Relaxed surfaces of In2Ti2O7 (Fd-3m)

Miller indices refer to the conventional cell with roughly a = 9.9 Å. A slab's termination, or an adsorbate's site, needn't be the most stable one. Unless it was free, the lattice is the bulk crystal's, which may come from another functional.

A (211) slab (24 In, 84 O and 24 Ti atoms), relaxed in r2SCAN with the first 52 atoms held:
132
Lattice="7.0311 0 0 0 17.2226 0 0 0 27.7236" pbc="T T F"
Ti 0 5.741 11.579
Ti 3.516 5.741 11.579
In 0 14.352 11.579
In 3.516 14.352 11.579
O 3.809 3.828 11.748
O 6.738 3.828 11.748
O 3.809 16.745 11.748
O 6.738 16.745 11.748
O 1.758 5.263 12.255
O 1.758 9.569 12.255
In 1.758 2.87 12.594
Ti 5.273 2.87 12.594
O 5.273 9.329 12.594
Ti 1.758 11.482 12.594
In 5.273 11.482 12.594
O 5.273 13.635 12.594
O 1.758 0.478 12.933
O 1.758 13.395 12.933
O 3.809 1.913 13.439
O 6.738 1.913 13.439
O 3.809 6.219 13.439
O 6.738 6.219 13.439
Ti 0 0 13.609
Ti 3.516 0 13.609
In 0 8.611 13.609
In 3.516 8.611 13.609
O 0.294 11.004 13.778
O 3.222 11.004 13.778
O 0.294 15.31 13.778
O 3.222 15.31 13.778
O 5.273 3.828 14.284
O 5.273 16.745 14.284
O 1.758 3.588 14.623
In 1.758 5.741 14.623
Ti 5.273 5.741 14.623
O 1.758 7.894 14.623
Ti 1.758 14.352 14.623
In 5.273 14.352 14.623
O 5.273 7.654 14.962
O 5.273 11.96 14.962
O 0.294 0.478 15.469
O 3.222 0.478 15.469
O 0.294 13.395 15.469
O 3.222 13.395 15.469
In 0 2.87 15.638
In 3.516 2.87 15.638
Ti 0 11.482 15.638
Ti 3.516 11.482 15.638
O 3.809 5.263 15.808
O 6.738 5.263 15.808
O 3.809 9.569 15.808
O 6.738 9.569 15.808
O 0.153 6.267 7.326
O 3.363 6.267 7.326
O 3.538 10.304 7.567
O 7.008 10.304 7.567
In 0.053 8.288 7.701
In 3.462 8.288 7.701
O 3.655 14.177 7.812
O 6.892 14.177 7.812
O 1.758 3.589 8.292
Ti 1.758 5.41 8.383
In 5.273 5.666 8.546
In 1.758 14.111 8.476
Ti 5.273 13.961 8.564
O 5.273 3.6 8.74
O 5.273 7.831 8.674
O 1.758 7.992 8.873
O 1.758 12.021 8.905
O 5.273 12.108 8.996
Ti 0.011 11.231 9.144
Ti 3.504 11.231 9.144
O 3.663 0.579 9.397
O 6.883 0.579 9.397
In 3.518 2.803 9.598
In 7.028 2.803 9.598
O 0.405 5.396 9.71
O 3.111 5.396 9.71
O 3.55 9.717 10.08
O 6.997 9.717 10.08
O 5.273 14.89 10.122
Ti 5.273 0.136 10.36
O 1.758 15.025 10.403
O 1.758 2.197 10.65
In 1.758 0.041 10.699
In 5.273 8.408 10.696
Ti 1.758 8.573 10.692
O 5.273 6.22 10.917
O 5.273 1.841 10.961
O 0.098 12.137 11.163
O 3.418 12.137 11.163
O 0.336 7.658 11.404
O 3.18 7.658 11.404
O 1.758 11.212 16.102
O 1.758 15.478 16.358
In 5.273 0.022 16.573
O 5.273 2.206 16.701
Ti 1.758 17.2 16.73
O 1.758 6.291 16.835
In 1.758 8.452 16.859
Ti 5.273 8.673 16.913
O 5.273 15.077 16.852
O 1.758 2.677 17.018
O 3.81 11.945 17.544
O 6.737 11.945 17.544
Ti 3.595 5.796 17.633
Ti 6.952 5.796 17.633
O 3.904 7.606 17.63
O 6.643 7.606 17.63
O 0.18 0.094 17.847
O 3.335 0.094 17.847
O 5.273 4.873 17.997
In 3.644 14.367 18.248
In 6.903 14.367 18.248
In 1.758 11.486 18.28
O 5.273 9.804 18.413
Ti 5.273 11.591 18.527
O 1.758 9.558 18.554
O 1.758 13.49 18.582
Ti 1.758 3.274 18.829
O 0.6 4.836 18.909
O 2.916 4.836 18.909
In 5.273 2.913 18.951
O 5.273 13.287 19.29
O 0.205 2.397 19.374
O 3.311 2.397 19.374
Ti 0.059 0.199 19.735
Ti 3.457 0.199 19.735
O 3.63 15.669 19.804
O 6.917 15.669 19.804
O 5.273 0.81 19.992
O 1.758 0.444 20.419
